Relaxed point defects in Ba3B2N4 (P212121)

Each is one defect in a periodic cell, named by the atoms that it adds and removes. Nearby atoms may have rearranged, and its site needn't be the most stable one. Unless it was free, the lattice is the bulk crystal's, which may come from another functional.

One interstitial N atom (B24Ba36N49, charge +1), loosely relaxed in r2SCAN+rVV10:
109
Lattice="0 -11.0139 0 -12.7008 0 0 0 0 -14.727" pbc="T T T"
N -8.739 -1.115 -14.677
N -4.542 -1.137 -14.668
N -0.272 -1.131 -14.682
B -12.247 -0.037 -14.434
B -8.012 -0.024 -14.421
B -3.825 -0.036 -14.435
N -11.736 -9.83 -14.186
N -7.51 -9.816 -14.159
N -3.301 -9.83 -14.204
Ba -3.29 -7.258 -13.356
Ba -11.738 -7.261 -13.332
Ba -7.494 -7.228 -13.33
Ba -8.8 -3.44 -13.091
Ba -4.614 -3.443 -13.059
Ba -0.368 -3.438 -13.109
Ba -1.455 -10.693 -12.279
Ba -9.861 -10.649 -12.232
Ba -5.655 -10.625 -12.189
N -9.102 -5.86 -11.523
N -4.839 -5.861 -11.519
N -0.603 -5.892 -11.417
N -10.889 -2.658 -11.272
B -9.585 -7.068 -11.196
B -5.339 -7.061 -11.191
B -1.135 -7.108 -11.203
N -6.693 -2.719 -11.172
N -2.435 -2.666 -11.247
N -1.727 -8.295 -11.078
N -10.168 -8.243 -10.939
N -5.947 -8.22 -10.914
B -7.304 -1.571 -10.857
B -3.072 -1.551 -10.874
B -11.529 -1.544 -10.909
N -12.01 -0.354 -10.529
N -7.78 -0.372 -10.489
N -3.547 -0.365 -10.465
Ba -11.158 -4.95 -9.996
Ba -6.972 -5.086 -9.859
Ba -2.765 -5.004 -9.9
Ba -12.2 -9.028 -9.147
Ba -3.731 -8.896 -9.076
Ba -8.009 -8.935 -9.034
Ba -9.417 -1.673 -8.707
Ba -5.194 -1.664 -8.699
Ba -1.002 -1.522 -8.713
N -0.688 -6.646 -8.358
N -9.493 -4.323 -7.893
N -5.135 -4.293 -7.882
B -0.657 -5.288 -7.788
N -1.011 -4.002 -7.783
B -8.924 -5.527 -7.664
B -4.587 -5.498 -7.636
N -8.157 -6.589 -7.407
N -3.855 -6.587 -7.368
N -12.45 -6.444 -7.426
N -10.268 -9.871 -7.317
N -6.064 -9.911 -7.258
N -1.789 -9.876 -7.284
B -10.982 -10.964 -7.04
B -2.552 -10.938 -7.005
B -6.782 0 -7.029
N -11.491 -1.174 -6.792
N -7.289 -1.232 -6.804
N -3.081 -1.138 -6.762
Ba -11.567 -3.76 -5.979
Ba -7.337 -3.841 -5.992
Ba -3.104 -3.729 -5.931
Ba -5.938 -7.576 -5.686
Ba -1.813 -7.656 -5.569
Ba -10.06 -7.636 -5.587
Ba -9.128 -0.45 -4.825
Ba -4.917 -0.413 -4.815
Ba -0.653 -0.427 -4.833
N -9.955 -5.186 -4.199
N -1.454 -5.187 -4.239
N -5.727 -5.148 -4.176
B -9.458 -3.99 -3.855
B -0.978 -3.99 -3.858
N -12.334 -8.31 -3.842
N -8.068 -8.297 -3.805
N -3.864 -8.313 -3.8
B -5.228 -3.955 -3.824
N -8.84 -2.84 -3.563
B -11.72 -9.456 -3.521
B -7.486 -9.463 -3.502
B -3.26 -9.468 -3.49
N -4.593 -2.816 -3.525
N -0.383 -2.836 -3.544
N -11.23 -10.649 -3.157
N -7.029 -10.665 -3.131
N -2.766 -10.661 -3.147
Ba -12.046 -5.938 -2.502
Ba -7.823 -5.911 -2.476
Ba -3.592 -5.896 -2.485
Ba -10.961 -2.099 -1.685
Ba -6.735 -2.1 -1.673
Ba -2.507 -2.083 -1.67
Ba -9.609 -9.35 -1.359
Ba -1.132 -9.347 -1.355
Ba -5.386 -9.334 -1.345
N -9.662 -6.769 -0.496
N -5.426 -6.753 -0.53
N -1.179 -6.766 -0.502
B -10.172 -5.541 -0.274
B -5.933 -5.528 -0.292
B -1.692 -5.539 -0.286
N -10.875 -4.427 -0.056
N -6.642 -4.423 -0.058
N -2.401 -4.428 -0.067

One interstitial N atom (B24Ba36N49, charge +3), loosely relaxed in r2SCAN+rVV10:
109
Lattice="0 -11.0139 0 -12.7008 0 0 0 0 -14.727" pbc="T T T"
N -2.391 -4.397 -14.721
N -6.784 -4.345 -14.694
N -0.289 -1.198 -14.66
N -8.734 -0.979 -14.7
N -4.532 -1.075 -14.631
B -3.821 -10.976 -14.434
B -8.006 -10.911 -14.407
B -12.281 -0.094 -14.419
N -11.759 -9.882 -14.209
N -3.302 -9.746 -14.226
N -7.519 -9.686 -14.144
N -10.677 -4.725 -13.952
Ba -12.087 -7.394 -13.476
Ba -3.311 -7.158 -13.383
Ba -7.369 -7.202 -13.31
Ba -4.59 -3.413 -13.042
Ba -8.583 -2.994 -13.001
Ba -0.475 -3.389 -12.891
N -10.668 -5.052 -12.669
N -9.67 -5.892 -12.321
Ba -1.511 -10.662 -12.236
Ba -5.637 -10.556 -12.187
Ba -9.917 -10.474 -12.185
N -4.898 -5.848 -11.573
N -0.717 -5.92 -11.548
B -9.881 -6.926 -11.395
B -1.203 -7.118 -11.194
B -5.385 -7.034 -11.184
N -6.665 -2.684 -11.071
N -2.471 -2.713 -11.144
N -10.815 -2.563 -11.127
N -1.782 -8.295 -10.956
N -6.055 -8.151 -10.882
B -11.506 -1.441 -10.884
B -3.102 -1.57 -10.847
B -7.261 -1.509 -10.819
N -10.113 -8.005 -10.738
N -12.06 -0.26 -10.578
N -7.817 -0.318 -10.59
N -3.599 -0.376 -10.511
Ba -6.948 -5.083 -9.789
Ba -2.811 -5.101 -9.838
Ba -11.404 -4.94 -9.823
Ba -8.049 -8.963 -8.953
Ba -3.859 -8.957 -9.021
Ba -12.38 -8.94 -8.952
Ba -9.39 -1.689 -8.72
Ba -5.144 -1.71 -8.661
Ba -0.939 -1.653 -8.719
N -9.408 -4.328 -8.02
N -0.899 -4.276 -7.955
N -5.19 -4.341 -7.933
B -4.659 -5.553 -7.662
B -8.898 -5.543 -7.728
B -0.442 -5.511 -7.65
N -12.44 -6.613 -7.39
N -8.151 -6.61 -7.436
N -3.92 -6.631 -7.411
N -10.283 -9.917 -7.322
N -6.031 -9.946 -7.289
N -1.829 -9.928 -7.318
B -10.996 -0.006 -7.075
B -2.541 -0.012 -7.05
B -6.748 -0.032 -7.045
N -7.261 -1.256 -6.814
N -11.501 -1.233 -6.84
N -3.02 -1.244 -6.79
Ba -11.545 -3.802 -5.996
Ba -7.357 -3.845 -6.004
Ba -3.071 -3.837 -5.985
Ba -10.182 -7.6 -5.735
Ba -5.929 -7.619 -5.684
Ba -1.753 -7.62 -5.682
Ba -0.668 -0.452 -4.888
Ba -9.11 -0.423 -4.896
Ba -4.886 -0.454 -4.846
N -9.912 -5.153 -4.213
N -5.695 -5.163 -4.237
N -1.449 -5.16 -4.194
B -5.209 -3.972 -3.856
N -12.33 -8.394 -3.847
N -8.126 -8.328 -3.835
N -3.874 -8.303 -3.768
B -9.444 -3.956 -3.826
B -0.958 -3.967 -3.824
B -11.722 -9.537 -3.528
B -7.496 -9.466 -3.527
B -3.271 -9.469 -3.512
N -8.847 -2.804 -3.5
N -4.583 -2.842 -3.516
N -0.342 -2.82 -3.513
N -2.774 -10.67 -3.183
N -11.242 -10.732 -3.15
N -7.006 -10.653 -3.145
Ba -12.028 -6.052 -2.658
Ba -7.746 -5.947 -2.603
Ba -3.575 -5.91 -2.515
Ba -11.033 -2.011 -1.791
Ba -6.739 -2.054 -1.721
Ba -2.529 -2.093 -1.672
Ba -9.599 -9.384 -1.428
Ba -1.18 -9.386 -1.415
Ba -5.379 -9.262 -1.392
N -9.755 -6.698 -0.754
N -1.154 -6.683 -0.621
N -5.496 -6.621 -0.535
B -1.667 -5.467 -0.321
B -6.036 -5.411 -0.278
B -9.963 -5.647 -0.046

One interstitial N atom (B24Ba36N49, charge -1), loosely relaxed in r2SCAN+rVV10:
109
Lattice="0 -11.0139 0 -12.7008 0 0 0 0 -14.727" pbc="T T T"
N -8.734 -1.082 -14.721
N -4.508 -1.076 -14.684
N -0.306 -1.078 -14.688
B -8.031 -10.994 -14.454
B -3.805 -10.98 -14.453
B -12.281 -10.999 -14.441
N -11.755 -9.776 -14.224
N -7.52 -9.768 -14.221
N -3.305 -9.747 -14.236
Ba -11.69 -7.195 -13.357
Ba -7.478 -7.195 -13.368
Ba -3.227 -7.174 -13.372
Ba -8.776 -3.424 -13.123
Ba -4.583 -3.412 -13.063
Ba -0.273 -3.388 -12.905
Ba -9.94 -10.657 -12.216
Ba -5.69 -10.57 -12.237
Ba -1.482 -10.554 -12.232
N -0.623 -5.89 -11.592
N -9.105 -5.836 -11.604
N -4.864 -5.841 -11.588
N -10.653 -2.248 -11.509
B -1.14 -7.07 -11.226
B -9.563 -7.043 -11.239
B -5.349 -7.039 -11.23
N -6.706 -2.708 -11.196
N -2.557 -2.698 -11.169
N -10.16 -8.197 -10.924
N -5.968 -8.184 -10.924
N -1.794 -8.188 -10.897
B -7.284 -1.54 -10.89
B -3.125 -1.521 -10.894
B -11.658 -1.422 -10.838
N -3.601 -0.313 -10.562
N -12.137 -0.158 -10.589
N -7.725 -0.331 -10.517
N -11.719 -2.804 -10.405
Ba -6.99 -5.092 -9.9
Ba -2.747 -5.091 -9.878
Ba -11.251 -5.271 -9.764
Ba -12.293 -8.964 -9.061
Ba -8.06 -8.981 -9.059
Ba -3.829 -8.945 -9.038
Ba -9.486 -1.785 -8.866
Ba -5.19 -1.711 -8.764
Ba -0.912 -1.743 -8.809
N -9.336 -4.336 -7.916
N -5.155 -4.299 -7.931
N -0.995 -4.342 -7.829
B -8.825 -5.557 -7.665
B -4.646 -5.524 -7.687
B -0.439 -5.544 -7.61
N -8.12 -6.659 -7.41
N -12.373 -6.617 -7.387
N -3.935 -6.624 -7.429
N -10.256 -9.9 -7.324
N -6.027 -9.919 -7.285
N -1.811 -9.917 -7.286
B -10.947 -0.004 -7.089
B -6.74 -0.011 -7.059
B -2.511 -0.022 -7.079
N -11.451 -1.226 -6.829
N -7.245 -1.239 -6.831
N -3.027 -1.245 -6.847
Ba -11.517 -3.807 -6.029
Ba -7.294 -3.803 -6.007
Ba -3.083 -3.827 -6.003
Ba -10.178 -7.59 -5.693
Ba -5.933 -7.586 -5.688
Ba -1.713 -7.592 -5.681
Ba -9.099 -0.438 -4.89
Ba -4.838 -0.42 -4.871
Ba -0.618 -0.424 -4.892
N -9.917 -5.137 -4.224
N -5.672 -5.144 -4.211
N -1.452 -5.148 -4.19
B -9.427 -3.942 -3.866
B -5.183 -3.948 -3.853
B -0.955 -3.949 -3.858
N -12.313 -8.3 -3.804
N -8.087 -8.296 -3.803
N -3.835 -8.292 -3.785
N -8.804 -2.801 -3.553
N -0.33 -2.804 -3.565
B -11.704 -9.458 -3.529
B -7.472 -9.453 -3.537
B -3.227 -9.454 -3.518
N -4.565 -2.804 -3.544
N -11.205 -10.657 -3.2
N -2.725 -10.653 -3.195
N -6.963 -10.649 -3.214
Ba -12.019 -5.905 -2.519
Ba -7.788 -5.891 -2.531
Ba -3.536 -5.89 -2.498
Ba -10.95 -2.058 -1.678
Ba -2.451 -2.065 -1.655
Ba -6.706 -2.048 -1.71
Ba -9.61 -9.313 -1.389
Ba -5.371 -9.292 -1.404
Ba -1.141 -9.282 -1.393
N -9.617 -6.722 -0.557
N -5.388 -6.722 -0.545
N -1.154 -6.695 -0.549
B -10.135 -5.499 -0.324
B -5.892 -5.491 -0.331
B -1.645 -5.464 -0.285
N -10.851 -4.398 -0.093
N -6.595 -4.378 -0.121
N -2.362 -4.37 -0.022

One interstitial N atom (B24Ba36N49, charge +2, atomic moments summing to 0.7 μB), loosely relaxed in r2SCAN+rVV10:
109
Lattice="0 -11.0139 0 -12.7008 0 0 0 0 -14.727" pbc="T T T"
N -2.383 -4.388 -14.725
N -6.72 -4.339 -14.719
N -8.747 -1.014 -14.691
N -0.273 -1.192 -14.648
N -4.525 -1.076 -14.63
B -3.821 -10.974 -14.431
B -8.019 -10.945 -14.406
B -12.277 -0.078 -14.411
N -11.769 -9.86 -14.201
N -7.521 -9.72 -14.157
N -3.307 -9.742 -14.225
N -10.667 -4.765 -14.011
Ba -12.068 -7.346 -13.426
Ba -3.295 -7.157 -13.383
Ba -7.381 -7.2 -13.345
Ba -4.585 -3.406 -13.038
Ba -8.65 -3.076 -13.002
Ba -0.419 -3.417 -12.892
N -10.643 -5.047 -12.648
N -9.56 -5.885 -12.272
Ba -1.513 -10.66 -12.237
Ba -5.662 -10.554 -12.197
Ba -9.919 -10.467 -12.197
N -4.905 -5.849 -11.576
N -0.788 -5.922 -11.527
B -9.833 -6.967 -11.441
B -1.254 -7.126 -11.171
B -5.392 -7.037 -11.192
N -6.679 -2.696 -11.073
N -2.455 -2.691 -11.148
N -10.906 -2.536 -11.055
N -1.808 -8.314 -10.929
N -6.058 -8.156 -10.886
N -10.138 -8.025 -10.761
B -3.105 -1.562 -10.844
B -7.276 -1.522 -10.825
B -11.547 -1.385 -10.833
N -7.819 -0.327 -10.579
N -12.081 -0.19 -10.551
N -3.619 -0.375 -10.508
Ba -11.369 -4.978 -9.885
Ba -6.981 -5.09 -9.823
Ba -2.822 -5.066 -9.841
Ba -8.065 -8.956 -8.976
Ba -3.855 -8.955 -9.026
Ba -12.37 -8.912 -8.981
Ba -9.401 -1.696 -8.725
Ba -5.162 -1.717 -8.672
Ba -0.943 -1.656 -8.731
N -9.41 -4.325 -8.017
N -0.902 -4.274 -7.962
N -5.209 -4.334 -7.939
B -8.901 -5.539 -7.726
B -4.671 -5.543 -7.669
B -0.43 -5.504 -7.666
N -12.424 -6.598 -7.385
N -8.157 -6.61 -7.437
N -3.925 -6.617 -7.415
N -10.287 -9.913 -7.307
N -6.044 -9.936 -7.288
N -1.835 -9.925 -7.305
B -11.001 -0.002 -7.067
B -6.757 -0.023 -7.038
B -2.542 -0.015 -7.05
N -11.504 -1.23 -6.832
N -7.264 -1.249 -6.801
N -3.023 -1.249 -6.798
Ba -7.353 -3.851 -6.004
Ba -11.54 -3.818 -5.998
Ba -3.076 -3.847 -5.993
Ba -10.18 -7.589 -5.72
Ba -5.931 -7.611 -5.685
Ba -1.741 -7.608 -5.682
Ba -0.676 -0.454 -4.87
Ba -9.109 -0.425 -4.875
Ba -4.881 -0.449 -4.837
N -5.68 -5.15 -4.251
N -1.435 -5.158 -4.206
N -9.915 -5.147 -4.22
B -5.197 -3.959 -3.866
N -12.323 -8.384 -3.842
N -8.118 -8.327 -3.844
N -3.865 -8.301 -3.783
B -9.445 -3.952 -3.832
B -0.947 -3.966 -3.829
B -11.722 -9.532 -3.524
B -7.492 -9.466 -3.531
B -3.26 -9.463 -3.517
N -8.844 -2.804 -3.501
N -4.571 -2.829 -3.521
N -0.335 -2.82 -3.51
N -7.001 -10.654 -3.153
N -2.766 -10.664 -3.18
N -11.249 -10.73 -3.149
Ba -12.009 -6.045 -2.623
Ba -7.75 -5.943 -2.595
Ba -3.556 -5.905 -2.52
Ba -11.018 -2.023 -1.754
Ba -6.728 -2.051 -1.71
Ba -2.51 -2.085 -1.658
Ba -9.598 -9.392 -1.415
Ba -1.17 -9.368 -1.399
Ba -5.382 -9.274 -1.396
N -9.708 -6.751 -0.778
N -1.17 -6.69 -0.615
N -5.47 -6.636 -0.559
B -1.67 -5.468 -0.318
B -5.991 -5.416 -0.298
B -10.016 -5.714 -0.069

One interstitial B atom (B25Ba36N48, charge +3), loosely relaxed in r2SCAN+rVV10:
109
Lattice="0 -11.0139 0 -12.7008 0 0 0 0 -14.727" pbc="T T T"
N -0.325 -1.169 -14.702
N -4.595 -1.083 -14.661
B -10.105 -5.513 -14.614
B -8.046 -10.821 -14.496
B -12.324 -0.068 -14.428
B -3.841 -0.014 -14.386
N -11.835 -9.853 -14.16
N -3.284 -9.826 -14.12
N -7.564 -9.622 -14.132
N -10.551 -4.514 -13.791
Ba -11.977 -7.301 -13.364
Ba -8.241 -2.92 -13.378
Ba -3.286 -7.212 -13.331
Ba -7.485 -7.118 -13.313
Ba -4.524 -3.419 -13.072
Ba -0.563 -3.411 -12.986
B -10.279 -4.609 -12.353
Ba -1.458 -10.66 -12.215
Ba -9.949 -10.505 -12.22
Ba -5.69 -10.521 -12.177
N -9.598 -5.779 -11.79
N -4.912 -5.836 -11.565
N -0.703 -5.849 -11.484
N -10.524 -3.469 -11.506
B -9.861 -7.007 -11.295
B -1.155 -7.07 -11.153
B -5.433 -7.013 -11.192
N -6.612 -2.666 -11.159
B -11.128 -2.293 -11.234
N -2.503 -2.678 -11.148
N -1.671 -8.283 -10.927
N -6.117 -8.123 -10.893
B -7.294 -1.548 -10.878
B -3.12 -1.523 -10.86
N -11.71 -1.175 -10.859
N -10.259 -8.155 -10.799
N -7.899 -0.384 -10.622
N -3.593 -0.318 -10.53
Ba -7.066 -5.043 -9.88
Ba -2.842 -5.063 -9.843
Ba -11.374 -5.305 -9.585
Ba -8.112 -8.953 -8.996
Ba -3.893 -8.918 -9.018
Ba -12.453 -8.872 -8.835
Ba -0.891 -1.724 -8.812
Ba -9.401 -1.735 -8.716
Ba -5.158 -1.71 -8.722
N -5.245 -4.325 -7.95
N -9.426 -4.295 -7.891
N -0.951 -4.259 -7.878
B -8.903 -5.516 -7.656
B -4.709 -5.53 -7.664
B -0.543 -5.497 -7.547
N -8.208 -6.633 -7.443
N -3.957 -6.598 -7.384
N -10.332 -9.88 -7.318
N -6.043 -9.912 -7.317
N -1.831 -9.906 -7.331
N -12.547 -6.617 -7.32
B -11.016 -11.007 -7.1
B -6.775 -11.007 -7.096
B -2.511 -0.024 -7.123
N -2.994 -1.257 -6.889
N -11.519 -1.226 -6.897
N -7.316 -1.209 -6.884
Ba -7.337 -3.79 -5.983
Ba -3.105 -3.827 -5.993
Ba -11.561 -3.768 -5.932
Ba -5.983 -7.577 -5.66
Ba -10.196 -7.563 -5.64
Ba -1.81 -7.61 -5.588
Ba -9.111 -0.357 -4.896
Ba -4.85 -0.37 -4.933
Ba -0.677 -0.431 -4.895
N -9.938 -5.122 -4.157
N -5.736 -5.14 -4.181
N -1.49 -5.146 -4.164
B -5.222 -3.94 -3.882
N -12.344 -8.32 -3.78
N -8.176 -8.286 -3.78
B -9.453 -3.916 -3.83
B -0.991 -3.95 -3.824
N -3.917 -8.296 -3.742
N -4.603 -2.778 -3.643
N -8.862 -2.747 -3.561
B -11.753 -9.486 -3.514
B -3.293 -9.451 -3.491
B -7.499 -9.412 -3.525
N -0.366 -2.8 -3.539
N -11.257 -10.685 -3.174
N -6.945 -10.597 -3.242
N -2.77 -10.649 -3.197
Ba -12.047 -5.982 -2.551
Ba -7.808 -5.903 -2.515
Ba -3.608 -5.896 -2.493
Ba -6.689 -1.976 -1.888
Ba -11.02 -1.971 -1.769
Ba -2.549 -2.059 -1.721
Ba -9.687 -9.259 -1.415
Ba -5.39 -9.306 -1.354
Ba -1.194 -9.345 -1.372
N -9.827 -6.58 -0.589
N -5.432 -6.73 -0.476
N -1.162 -6.704 -0.535
B -5.902 -5.481 -0.325
B -1.695 -5.488 -0.303
N -6.575 -4.337 -0.17
N -8.765 -0.861 -0.166
N -2.41 -4.39 -0.048

N in place of one Ba atom (B24Ba35N49, charge -2, atomic moments summing to 0.7 μB), loosely relaxed in r2SCAN+rVV10:
108
Lattice="0 -11.0139 0 -12.7008 0 0 0 0 -14.727" pbc="T T T"
N -2.506 -4.356 -14.702
N -0.405 -1.394 -14.696
N -8.68 -1.099 -14.675
N -4.532 -1.044 -14.671
B -12.38 -0.296 -14.471
B -8.015 -10.988 -14.411
B -3.787 -10.98 -14.408
N -11.784 -10.12 -14.309
N -3.27 -9.758 -14.165
N -7.533 -9.747 -14.183
Ba -7.526 -7.134 -13.408
Ba -3.21 -7.139 -13.438
Ba -0.171 -3.759 -13.243
Ba -8.837 -3.382 -13.058
Ba -4.573 -3.398 -13.011
N -0.309 -6.653 -12.524
Ba -10.017 -10.263 -12.262
Ba -5.702 -10.549 -12.228
Ba -1.368 -10.427 -12.205
N -4.887 -5.889 -11.632
N -9.001 -5.847 -11.537
N -0.809 -5.747 -11.497
B -1.046 -7.196 -11.364
B -5.355 -7.082 -11.233
N -10.997 -2.77 -11.203
B -9.536 -7.017 -11.147
N -6.725 -2.659 -11.118
B -11.528 -1.564 -10.972
N -2.702 -2.792 -10.893
B -7.358 -1.5 -10.899
N -5.952 -8.214 -10.847
B -3.112 -1.523 -10.844
N -1.738 -8.151 -10.674
N -10.147 -8.086 -10.626
N -11.971 -0.354 -10.586
N -7.897 -0.306 -10.62
N -3.521 -0.265 -10.62
Ba -11.23 -5.187 -9.943
Ba -6.971 -5.099 -9.884
Ba -2.784 -5.275 -9.801
Ba -12.274 -8.961 -8.971
Ba -3.793 -8.969 -9.008
Ba -8.045 -8.942 -9.007
Ba -5.133 -1.757 -8.782
Ba -0.924 -1.785 -8.816
Ba -9.454 -1.72 -8.805
N -9.427 -4.332 -7.975
N -5.164 -4.314 -7.882
N -0.899 -4.344 -7.938
B -0.376 -5.557 -7.675
B -8.893 -5.538 -7.698
B -4.658 -5.533 -7.617
N -12.361 -6.646 -7.39
N -8.148 -6.604 -7.394
N -3.937 -6.626 -7.353
N -6.013 -9.951 -7.252
N -10.251 -9.943 -7.237
N -1.764 -9.927 -7.245
B -6.73 -0.052 -7.09
B -2.458 -0.037 -7.067
B -10.965 -0.04 -7.043
N -11.491 -1.266 -6.853
N -7.268 -1.273 -6.916
N -2.985 -1.262 -6.875
Ba -7.351 -3.83 -6.052
Ba -11.55 -3.837 -6.025
Ba -3.064 -3.811 -6.026
Ba -5.983 -7.604 -5.677
Ba -1.679 -7.6 -5.664
Ba -10.164 -7.582 -5.649
Ba -9.048 -0.406 -4.877
Ba -4.816 -0.369 -4.88
Ba -0.612 -0.443 -4.844
N -1.425 -5.138 -4.275
N -9.93 -5.131 -4.229
N -5.771 -5.119 -4.243
N -3.901 -8.384 -3.886
B -0.941 -3.956 -3.873
B -9.436 -3.936 -3.875
B -5.245 -3.931 -3.909
N -12.292 -8.284 -3.777
N -8.1 -8.302 -3.768
N -8.805 -2.797 -3.574
N -4.597 -2.795 -3.626
B -3.211 -9.465 -3.503
B -11.677 -9.448 -3.541
B -7.475 -9.45 -3.485
N -0.331 -2.815 -3.534
N -11.164 -10.651 -3.253
N -6.938 -10.644 -3.192
N -2.669 -10.629 -3.12
Ba -3.63 -5.971 -2.663
Ba -7.849 -5.888 -2.462
Ba -12.032 -5.906 -2.405
Ba -6.7 -2.064 -1.674
Ba -10.905 -2.034 -1.678
Ba -2.484 -2.097 -1.634
Ba -5.369 -9.3 -1.353
Ba -9.705 -9.285 -1.273
Ba -1.052 -9.235 -1.29
N -1.533 -6.625 -0.964
N -5.396 -6.705 -0.603
N -9.594 -6.762 -0.529
B -1.9 -5.431 -0.483
B -10.147 -5.57 -0.251
B -5.877 -5.475 -0.332
N -10.726 -4.359 -0.197
N -6.587 -4.377 -0.06

Ba in place of one N atom (B24Ba37N47, charge +1), relaxed in r2SCAN+rVV10:
108
Lattice="0 -11.0139 0 -12.7008 0 0 0 0 -14.727" pbc="T T T"
N -8.748 -1.063 -14.704
N -4.51 -1.123 -14.658
B -3.828 -11.005 -14.479
B -12.296 -0.018 -14.47
B -8.017 -10.994 -14.432
N -3.346 -9.768 -14.25
N -11.773 -9.821 -14.202
N -7.498 -9.779 -14.171
Ba -11.742 -7.248 -13.339
Ba -7.522 -7.215 -13.303
Ba -3.269 -7.206 -13.328
Ba -8.796 -3.394 -13.143
Ba -0.406 -3.438 -13.142
Ba -4.573 -3.442 -13.014
Ba -1.521 -10.667 -12.365
Ba -5.632 -10.652 -12.261
Ba -9.926 -10.648 -12.252
N -0.655 -5.849 -11.611
N -4.908 -5.834 -11.514
N -9.221 -5.694 -11.492
N -10.849 -2.502 -11.446
B -1.106 -7.061 -11.248
B -9.58 -6.955 -11.239
B -5.368 -7.043 -11.193
N -6.677 -2.641 -11.238
N -9.958 -8.226 -11.059
N -1.742 -8.23 -11.055
N -2.482 -2.729 -11.11
B -11.619 -1.515 -10.983
N -5.92 -8.24 -10.949
B -7.311 -1.519 -10.893
B -3.031 -1.548 -10.802
N -12.231 -0.425 -10.526
N -7.775 -0.318 -10.515
N -3.469 -0.328 -10.437
Ba -11.333 -4.656 -10.063
Ba -7.054 -4.983 -9.883
Ba -2.754 -5.216 -9.81
Ba -7.787 -8.98 -9.194
Ba -0.418 -9.508 -9.041
Ba -3.935 -8.893 -8.979
Ba -1.034 -1.951 -8.672
Ba -5.214 -1.701 -8.745
Ba -9.49 -1.548 -8.728
Ba -10.753 -7.517 -8.492
N -9.343 -4.082 -7.956
N -0.803 -4.496 -7.856
N -5.247 -4.265 -7.897
B -0.35 -5.749 -7.752
B -4.757 -5.497 -7.667
B -9.005 -5.363 -7.688
N -8.414 -6.561 -7.498
N -4.049 -6.6 -7.411
N -6.011 -9.894 -7.302
N -10.613 -9.728 -7.177
B -6.77 -10.968 -7.057
N -2.116 -9.925 -7.058
B -11.185 -10.928 -7.019
B -2.667 -0.122 -6.994
N -3.073 -1.394 -6.855
N -11.616 -1.175 -6.875
N -7.342 -1.152 -6.847
Ba -3.111 -3.921 -5.976
Ba -11.517 -3.825 -5.963
Ba -7.317 -3.766 -5.997
Ba -5.86 -7.587 -5.57
Ba -1.674 -7.533 -5.613
Ba -9.94 -7.615 -5.254
Ba -4.869 -0.435 -4.862
Ba -9.152 -0.461 -4.845
Ba -0.679 -0.427 -4.815
N -5.706 -5.162 -4.201
N -9.892 -5.159 -4.127
N -1.493 -5.138 -4.142
B -5.218 -3.962 -3.857
N -3.81 -8.253 -3.79
B -9.415 -3.948 -3.81
B -0.985 -3.938 -3.831
N -12.315 -8.261 -3.746
N -7.955 -8.251 -3.591
N -4.596 -2.814 -3.573
B -7.449 -9.483 -3.463
B -11.724 -9.434 -3.493
B -3.25 -9.438 -3.518
N -8.813 -2.787 -3.539
N -0.344 -2.802 -3.538
N -6.991 -10.714 -3.231
N -11.205 -10.629 -3.19
N -2.794 -10.649 -3.174
Ba -12.072 -5.856 -2.454
Ba -3.589 -5.879 -2.448
Ba -7.77 -5.824 -2.38
Ba -10.967 -2.055 -1.684
Ba -2.514 -2.08 -1.697
Ba -6.698 -2.047 -1.672
Ba -5.402 -9.263 -1.387
Ba -1.168 -9.288 -1.383
Ba -9.623 -9.298 -1.326
N -9.645 -6.721 -0.462
N -5.421 -6.732 -0.464
N -1.187 -6.735 -0.51
B -10.178 -5.499 -0.268
B -1.701 -5.512 -0.29
B -5.904 -5.498 -0.233
N -10.891 -4.385 -0.085
N -2.41 -4.4 -0.083
N -6.601 -4.376 -0.041
N -0.336 -1.098 -0.003
